Relaxed structures: amorphous Si61B39 oxynitride with 23% N

A learned potential made each cell by melting and quenching, and DFT then relaxed it at 0 K.

A cell of the glass, with its volume free (B14N14O46Si23), relaxed in r2SCAN+rVV10:
97
Lattice="10.9134 0 0 0 10.9134 0 0 0 10.9134" pbc="T T T"
N 0.566 6.149 0.083
O 5.576 0.52 0.326
Si 7.093 1.067 0.281
O 6.295 5.12 0.304
N 4.389 3.292 0.366
B 1.319 7.34 0.495
Si 3.128 2.393 0.653
O 7.046 2.618 0.737
O 10.038 3.939 0.835
Si 10.264 5.528 1.202
Si 5.445 6.201 1.224
O 8.065 0.323 1.33
O 8.855 6.252 1.366
O 1.867 2.719 1.581
O 1.044 7.916 1.69
B 8.245 9.978 1.667
N 8.42 8.776 1.967
O 4.223 5.556 2.117
O 6.473 6.936 2.195
Si 8.102 7.217 2.516
O 0.112 5.721 2.612
O 1.431 9.951 2.808
B 1.134 8.617 2.853
Si 1.564 2.786 3.206
Si 4.05 4.773 3.522
B 1.946 0.049 3.56
O 0.273 3.634 3.606
O 2.948 3.567 3.634
B 0.26 4.993 3.711
N 1.121 1.259 3.816
O 5.485 4.139 3.906
N 3.271 0.012 4.105
N 8.538 6.931 4.078
O 0.912 8.027 4.058
O 3.646 5.841 4.638
O 3.773 8.468 4.591
B 0.013 0.998 4.735
O 7.585 3.034 4.908
O 0.532 5.533 4.921
B 3.767 9.781 4.909
O 5.276 1.78 5.041
O 9.887 1.827 5.102
Si 6.005 3.217 5.103
O 8.873 9.467 5.344
O 0.017 10.693 5.34
Si 3.914 0.987 5.393
Si 0.718 7.087 5.359
Si 8.732 7.783 5.443
Si 3.629 7.148 5.549
Si 8.805 2.699 5.888
B 9.941 9.986 5.993
N 4.231 10.399 6.144
O 2.946 1.957 6.197
O 2.136 7.19 6.192
O 9.56 4.105 6.307
N 10.29 7.483 6.315
B 10.857 4.069 6.537
O 5.694 3.904 6.567
O 4.849 7.077 6.618
O 7.543 7.559 6.591
N 1.103 3.736 6.942
O 8.142 2.075 7.252
O 10.22 9.681 7.329
Si 6.188 7.647 7.4
B 10.636 8.372 7.412
Si 2.236 2.681 7.461
Si 4.369 9.927 7.746
O 5.756 9.12 7.905
Si 5.199 3.831 8.087
O 3.032 9.09 8.197
N 3.502 3.548 8.259
O 1.666 1.496 8.415
O 0.575 7.973 8.415
O 4.499 0.275 8.776
Si 7.854 2.371 8.825
O 6.352 6.853 8.827
B 3.321 4.794 8.923
O 4.682 5.318 8.92
N 6.381 3.268 9.149
Si 1.74 8.808 9.168
O 9.161 3.137 9.402
O 2.371 5.565 9.422
B 5.332 6.446 9.612
O 7.692 0.987 9.681
O 1.055 10.199 9.652
O 0.73 3.998 9.768
Si 1.373 0.833 9.854
B 1.171 5.261 10.041
Si 4.295 0.048 10.381
Si 10.425 3.13 10.406
N 2.319 7.955 10.533
O 0.13 1.626 10.561
B 3.743 8.118 10.722
O 4.244 9.389 10.696
N 2.852 0.924 10.807
N 4.724 7.018 10.794
Si 5.97 3.57 10.877

A cell of the glass, with its volume free (B16N14O49Si23), relaxed in r2SCAN+rVV10:
102
Lattice="11.1426 0 0 0 11.1426 0 0 0 11.1426" pbc="T T T"
O 0.847 2.661 0.196
Si 10.471 3.261 0.242
O 5.707 5.487 0.205
O 1.454 5.577 0.153
B 7.016 5.055 0.298
N 3.611 7.118 0.377
Si 4.228 8.725 0.626
N 0.086 9.228 0.616
B 7.131 0.834 0.793
Si 6.641 9.238 0.848
N 2.931 9.874 0.843
O 7.395 10.65 0.897
O 7.934 5.614 1.146
Si 2.313 6.388 1.244
O 7.767 8.169 1.191
B 0.117 7.957 1.379
O 10.143 7.188 1.529
O 10.002 3.39 1.776
Si 8.556 6.935 1.824
O 2.167 0.783 1.892
O 6.982 1.585 1.914
O 1.326 7.522 1.867
N 5.304 9.156 1.931
B 2.947 10.793 1.979
O 2.854 5.351 2.339
B 10.751 3.426 2.925
B 5.085 10.134 2.95
O 0.73 2.681 2.982
Si 2.054 1.822 3.176
O 3.276 2.887 3.225
N 3.722 10.594 3.193
Si 6.975 1.036 3.445
O 8.384 6.914 3.426
O 6.127 10.81 3.55
Si 3.198 4.476 3.669
O 10.285 4.239 3.904
O 8.498 0.764 3.955
O 6.377 2.287 4.28
N 2.007 0.699 4.514
O 7.345 4.787 4.54
N 4.531 5.021 4.484
B 3.184 10.945 4.488
O 1.883 4.613 4.634
Si 8.185 6.128 4.817
B 0.684 0.419 5.008
O 10.885 1.431 4.981
Si 7.114 3.362 5.235
B 10.404 4.705 5.188
Si 9.294 1.317 5.276
O 0.285 10.301 5.429
O 9.584 5.734 5.539
O 8.6 2.747 5.619
O 3.833 10.423 5.592
B 4.514 5.427 5.704
B 1.489 4.352 5.907
O 7.423 7.067 5.905
O 0.15 4.271 6.139
O 7.132 9.678 6.249
N 9.186 0.203 6.549
O 6.249 3.548 6.601
O 9.473 8.651 6.622
Si 10.314 10.051 6.616
Si 7.861 8.324 6.808
O 6.514 1 6.874
O 2.386 4.232 6.939
O 4.531 5.98 6.869
Si 3.658 9.856 7.086
Si 7.597 10.988 7.101
O 2.479 8.664 7.156
Si 6.313 2.38 7.738
O 4.974 9.381 7.887
O 0.112 9.979 7.943
O 2.725 10.861 8.031
B 4.419 5.942 8.236
Si 1.643 9.608 8.224
O 7.727 2.603 8.525
N 7.44 8.286 8.491
Si 2.274 4.253 8.559
N 5.015 2.292 8.743
O 7.819 10.671 8.685
O 1.928 2.706 9.014
O 0.986 5.143 9.016
N 5.079 6.902 9.045
Si 5.782 8.428 8.978
B 8.188 9.41 9.131
N 3.69 5.059 9.162
B 4.293 1.984 9.741
O 1.765 8.988 9.715
Si 7.913 2.61 10.116
N 9.172 9.263 10.087
B 0.587 5.201 10.317
O 1.242 0.291 10.397
Si 1.817 1.811 10.375
Si 4.499 6.079 10.427
O 9.45 2.327 10.559
N 5.585 8.962 10.629
O 7.016 1.413 10.722
O 3.456 1.736 10.732
O 7.409 4.022 10.669
O 10.499 4.722 10.677
B 10.113 9.309 10.923
Si 1.524 9.939 11.016

A cell of the glass, with its volume free (B14N14O46Si23), relaxed in r2SCAN+rVV10:
97
Lattice="10.8996 0 0 0 10.8996 0 0 0 10.8996" pbc="T T T"
O 1.799 7.259 0.016
O 10.568 6.188 0.08
O 7.516 8.65 0.127
O 7.009 0.29 0.231
O 1.947 4.658 0.209
Si 8.196 10.081 0.193
Si 6.932 7.188 0.286
Si 2.764 6.028 0.44
O 8.261 6.289 0.679
O 4.758 2.905 1.105
Si 8.883 2.731 1.306
O 5.739 7.19 1.344
O 7.376 3.322 1.365
O 9.104 10.211 1.537
O 9.967 3.936 1.612
Si 5.918 3.437 2.116
B 0.008 4.694 2.118
N 3.237 6.154 2.063
Si 4.886 6.387 2.463
O 8.97 1.728 2.561
O 5.651 4.96 2.568
N 0.89 5.396 2.729
Si 9.353 0.192 2.847
B 2.093 6.079 2.996
O 10.89 0.221 3.39
O 5.852 2.524 3.465
O 4.987 7.309 3.763
O 8.461 10.555 4.098
O 2.283 6.787 4.173
B 0.311 0.75 4.617
O 1.385 1.571 4.756
B 5.771 2.643 4.816
O 5.134 9.761 4.836
O 7.204 8.119 4.923
Si 5.593 8.205 4.926
O 0.504 8.269 5.538
N 6.152 1.41 5.6
N 5.491 3.885 5.552
N 9.054 6.207 5.554
Si 1.549 7.041 5.564
Si 8.95 10.514 5.633
O 3.648 0.912 5.695
N 10.383 0.528 5.797
B 10.24 5.786 5.807
Si 5.041 0.118 5.87
Si 8.255 7.573 6.007
Si 2.305 1.665 6.103
N 0.688 5.61 6.051
O 9.276 8.943 6.059
O 5.182 7.514 6.311
B 7.337 1.389 6.394
N 2.554 3.363 6.447
B 10.708 8.731 6.642
O 7.852 0.136 6.675
O 2.583 7.46 6.692
N 7.951 2.648 6.824
O 10.383 3.565 6.806
Si 4.17 3.987 6.762
Si 6.569 3.681 6.977
Si 1.053 4.206 6.974
B 10.863 0.959 7.128
B 9.384 2.67 7.262
Si 4.008 7.127 7.319
N 1.408 0.943 7.388
O 4.048 5.489 7.441
O 5.079 10.38 7.356
O 7.709 7.537 7.533
O 7.13 5.027 7.613
O 5.192 3.174 7.814
N 0.031 9 7.921
N 9.925 1.583 8.066
O 1.41 4.567 8.508
Si 7.522 6.275 8.533
O 4.133 8.164 8.559
B 1.701 0.244 8.656
Si 4.313 9.78 8.663
O 2.893 10.518 8.857
O 8.951 6.015 9.289
Si 10.59 9.611 9.406
N 0.612 0.152 9.654
Si 10.474 1.545 9.711
O 3.249 2.939 9.717
N 6.334 6.544 9.715
Si 1.825 3.709 9.837
O 9.091 10.253 9.762
O 5.437 1.535 9.899
O 5.279 10.077 9.933
O 5.602 4.258 10.039
B 5.286 5.579 10.012
O 0.618 2.722 10.082
B 5.897 0.331 10.331
Si 4.744 2.904 10.36
O 4.045 6.018 10.363
B 9.243 6.163 10.628
O 10.715 8.483 10.569
O 9.3 1.949 10.828
B 0.446 7.31 10.806

A cell of the glass, with its volume free (B15N15O48Si24), relaxed in r2SCAN+rVV10:
102
Lattice="11.1482 0 0 0 11.1482 0 0 0 11.1482" pbc="T T T"
Si 5.231 2.264 0.259
O 6.832 2.538 0.268
Si 2.254 5.837 0.26
Si 9.417 6.833 0.271
O 3.811 6.076 0.634
O 9.293 2.072 0.821
O 4.55 3.602 0.907
N 0.192 0.291 0.965
O 8.893 8.149 1.044
O 0.539 3.033 1.067
Si 2.603 9.646 1.226
O 10.168 5.876 1.316
Si 7.899 2.517 1.449
O 3.786 8.586 1.409
N 4.912 1.042 1.485
Si 10.718 1.82 1.493
Si 4.672 5.055 1.552
O 1.358 5.808 1.622
O 6.225 5.458 1.775
O 1.151 9.105 1.768
B 3.602 0.934 2.12
O 8.035 3.949 2.193
B 0.111 5.841 2.172
O 2.923 10.921 2.16
Si 0.196 10.298 2.328
O 7.44 1.402 2.563
B 7.091 4.834 2.641
Si 8.74 8.651 2.568
B 3.805 8.113 2.687
O 9.854 9.816 2.723
Si 5.9 1.077 2.895
O 3.084 1.936 2.932
O 7.269 9.183 2.911
O 3.964 5.095 2.996
O 10.563 1.881 3.113
O 2.672 7.572 3.32
O 11.052 5.834 3.541
O 8.999 7.413 3.561
N 4.822 8.222 3.696
O 5.286 2.336 3.772
B 3.937 2.595 3.776
O 5.665 10.918 3.813
N 0.768 11.056 3.76
B 0.2 1.227 4.008
O 6.989 5.059 3.977
Si 6.061 9.347 3.993
B 3.733 4.831 4.308
Si 9.947 6.542 4.533
O 3.467 3.54 4.663
Si 3.587 7.481 4.685
B 7.638 4.689 5.132
Si 1.549 0.091 5.289
N 0.668 1.618 5.311
N 3.784 5.895 5.268
O 3.179 0.417 5.418
N 8.923 5.395 5.471
O 10.735 7.638 5.523
N 6.424 9.091 5.635
O 6.92 3.844 5.988
O 3.037 8.306 5.952
B 6.739 7.775 6.156
B 0.399 2.543 6.28
O 8.048 7.437 6.297
O 5.101 2.214 6.499
B 5.68 3.465 6.536
N 1.048 10.15 6.526
B 8.555 6.183 6.637
O 5.824 6.88 6.616
Si 4.218 0.846 6.654
Si 11.143 8.702 6.74
B 6.459 10.118 6.674
Si 4.528 5.916 6.811
O 5.377 10.909 6.881
N 0.183 3.322 7.248
O 4.971 4.433 7.234
O 9.771 9.228 7.422
Si 2.678 7.985 7.527
O 7.565 10.192 7.477
N 0.989 7.82 7.839
N 2.989 0.808 7.926
O 8.694 5.85 7.941
O 3.567 6.668 7.904
B 8.47 9.231 7.857
Si 1.9 10.556 8.014
O 3.009 9.371 8.308
B 0.185 4.041 8.435
O 0.503 5.368 8.464
O 8.005 8.305 8.772
Si 0.553 6.815 9.171
Si 8.675 6.893 9.195
O 0.752 10.813 9.168
Si 3.315 1.552 9.409
O 11.117 3.414 9.666
N 4.781 1.947 9.849
N 10.224 7.177 9.915
O 1.717 6.923 10.33
N 1.943 1.684 10.407
O 8.091 6.262 10.59
Si 1.175 0.163 10.68
Si 1.153 3.172 10.73
O 2.195 4.384 10.687
O 2.394 10.229 10.901

A cell of the glass, with its volume free (B16N14O49Si23), relaxed in r2SCAN+rVV10:
102
Lattice="11.3398 0 0 0 11.3398 0 0 0 11.3398" pbc="T T T"
O 2.106 2.978 0.061
O 8.495 0.066 0.16
N 0.711 10.624 0.255
O 3.67 5.009 0.583
B 1.633 9.631 0.691
B 0.898 0.429 0.782
O 6.333 0.929 1.245
B 1.989 2.611 1.38
O 5.301 3.202 1.399
Si 7.789 0.261 1.562
N 1.13 1.445 1.696
Si 4.133 4.215 1.927
O 1.367 8.936 1.881
Si 5.632 1.909 2.304
N 2.796 3.215 2.419
O 7.359 10.302 2.387
O 8.747 1.197 2.484
O 10.096 9.133 2.926
B 0.666 0.961 3.019
O 4.283 1.4 3.053
Si 0.377 9.371 3.116
O 4.873 4.895 3.215
O 0.549 10.984 3.348
B 3.244 2.224 3.434
O 6.637 2.208 3.54
B 9.326 8.3 3.72
Si 8.116 1.621 3.934
O 0.349 1.917 3.944
O 6.548 6.673 3.973
Si 7.279 10.119 3.986
N 8.009 8.611 4.17
O 9.883 7.154 4.264
Si 5.872 5.27 4.465
O 0.715 8.491 4.474
O 8.939 2.831 4.58
O 5.761 10.129 4.615
N 2.642 2.15 4.717
N 7.984 0.143 4.812
B 1.217 2.517 4.793
B 7.163 7.6 4.77
B 8.601 3.994 5.227
Si 11.148 7.365 5.274
N 7.221 4.464 5.351
O 0.538 5.926 5.481
O 4.52 0.477 5.703
O 0.761 3.362 5.73
O 9.636 4.661 5.816
B 5.465 10.857 5.76
N 4.974 5.173 5.913
Si 3.311 1.436 6.127
O 6.891 7.682 6.089
Si 11.22 4.615 6.209
Si 7.854 0.036 6.523
O 3.556 7.029 6.598
B 3.883 5.7 6.663
O 10.613 7.797 6.749
O 2.178 0.518 6.756
Si 6.359 4.717 6.824
O 2.016 9.198 6.908
O 7.945 1.595 6.979
N 6.299 10.718 6.965
O 8.993 10.451 7.174
O 3.698 2.521 7.263
O 11.295 10.981 7.288
Si 1.519 10.633 7.531
O 3.313 4.862 7.608
Si 2.586 7.845 7.613
Si 7.055 7.456 7.666
B 10.213 10.324 7.775
O 6.184 3.497 7.884
N 11.313 4.572 7.923
O 6.737 5.886 7.894
O 1.413 6.838 7.978
B 3.677 3.608 8.069
O 8.513 7.696 8.233
O 9.11 3.507 8.259
Si 10.102 7.856 8.327
O 6.015 8.428 8.419
Si 8.276 2.161 8.453
Si 5.96 10.049 8.533
B 10.253 4.09 8.753
O 10.421 9.385 8.76
Si 0.725 5.765 8.945
O 3.269 8.253 9.015
O 2.002 10.601 9.074
O 9.16 0.98 9.19
O 4.58 10.43 9.326
Si 5.836 3.266 9.493
N 4.093 3.518 9.51
N 10.689 6.71 9.483
O 7.146 10.535 9.513
N 6.995 1.979 9.673
Si 3.174 9.699 9.754
O 1.835 5.149 9.973
Si 7.868 0.501 10.091
O 10.297 4.45 10.091
B 9.778 5.795 10.173
O 6.392 4.525 10.419
B 7.462 5.248 10.563
Si 2.949 4.198 10.673
N 8.498 5.996 10.699
O 2.82 9.409 11.319

A cell of the glass, with its volume free (B14N14O46Si23), relaxed in r2SCAN+rVV10:
97
Lattice="10.9073 0 0 0 10.9073 0 0 0 10.9073" pbc="T T T"
Si 5.8 8.868 0.005
N 2.452 3.374 0.276
O 4.774 7.72 0.38
N 3.639 5.594 0.564
B 1.042 3.641 0.691
O 3.437 1.306 0.754
N 0.866 5.054 0.801
O 0.113 2.662 0.971
Si 8.378 9.898 0.954
Si 6.65 4.028 1.072
O 7.003 9.039 1.059
Si 3.99 10.735 1.067
B 4.288 6.73 1.154
O 2.679 9.804 1.233
O 9.592 8.915 1.325
O 7.826 2.965 1.362
Si 3.676 4.133 1.472
O 5.17 3.511 1.581
O 8.398 0.323 1.835
O 7.023 5.402 1.843
O 9.361 5.583 2.064
Si 0.067 5.727 2.193
B 0.15 2.472 2.344
O 0.445 7.293 2.312
Si 8.343 1.834 2.377
O 4.461 6.794 2.507
B 2.193 9.614 2.506
O 4.786 10.637 2.484
B 8.12 5.794 2.594
Si 10.59 8.694 2.558
O 0.852 9.785 2.67
O 1.426 2.722 2.901
N 9.885 2.199 3.085
N 3.091 4.521 3.065
B 1.761 4.025 3.252
B 4.422 9.808 3.543
O 7.253 1.808 3.569
N 0.654 4.918 3.599
N 3.072 9.295 3.6
Si 3.796 5.992 3.762
O 7.941 6.361 3.827
O 9.743 8.796 3.915
O 5.317 9.501 4.518
O 2.826 7.028 4.558
O 5.009 5.637 4.749
B 2.607 8.385 4.676
Si 10.136 1.913 4.783
O 10.521 0.345 4.861
Si 7.527 1.15 5.025
Si 9.603 9.905 5.106
N 7.956 10.38 5.128
Si 0.175 4.602 5.21
O 0.271 2.972 5.371
O 9.548 5.035 5.416
Si 8.25 5.99 5.385
B 5.737 4.762 5.49
O 8.732 2.081 5.616
O 1.914 8.856 5.742
Si 6.304 10.079 5.673
N 6.048 0.913 5.809
O 5.207 3.531 5.76
O 6.981 5.144 5.936
O 1.177 5.204 6.322
O 8.617 7.273 6.319
N 10.506 9.257 6.425
B 1.042 9.634 6.456
Si 5.446 2.215 6.686
N 6.099 9.17 7.021
O 1.545 10.687 7.198
O 3.988 1.792 7.346
Si 9.799 7.935 7.253
O 10.855 6.891 7.817
O 0.297 2.068 7.926
N 6.589 2.625 7.895
Si 0.815 5.507 7.91
O 8.476 0.338 8.027
B 6.277 8.817 8.223
O 10.615 4.355 8.297
Si 1.067 0.742 8.438
B 10.339 3.042 8.369
O 9.117 8.682 8.534
Si 7.898 1.728 8.631
B 3.602 1.898 8.636
O 9.143 2.696 8.933
N 2.061 5.59 8.98
Si 9.346 10.219 8.98
O 10.879 10.722 9.233
N 2.44 1.398 9.332
O 4.422 2.61 9.548
Si 6.03 2.853 9.506
O 6.405 8.452 9.458
O 7.001 1.626 10.038
O 6.423 4.175 10.368
O 8.567 10.367 10.361
Si 2.241 5.266 10.534
B 2.8 1.992 10.674
O 4.957 10.249 10.77
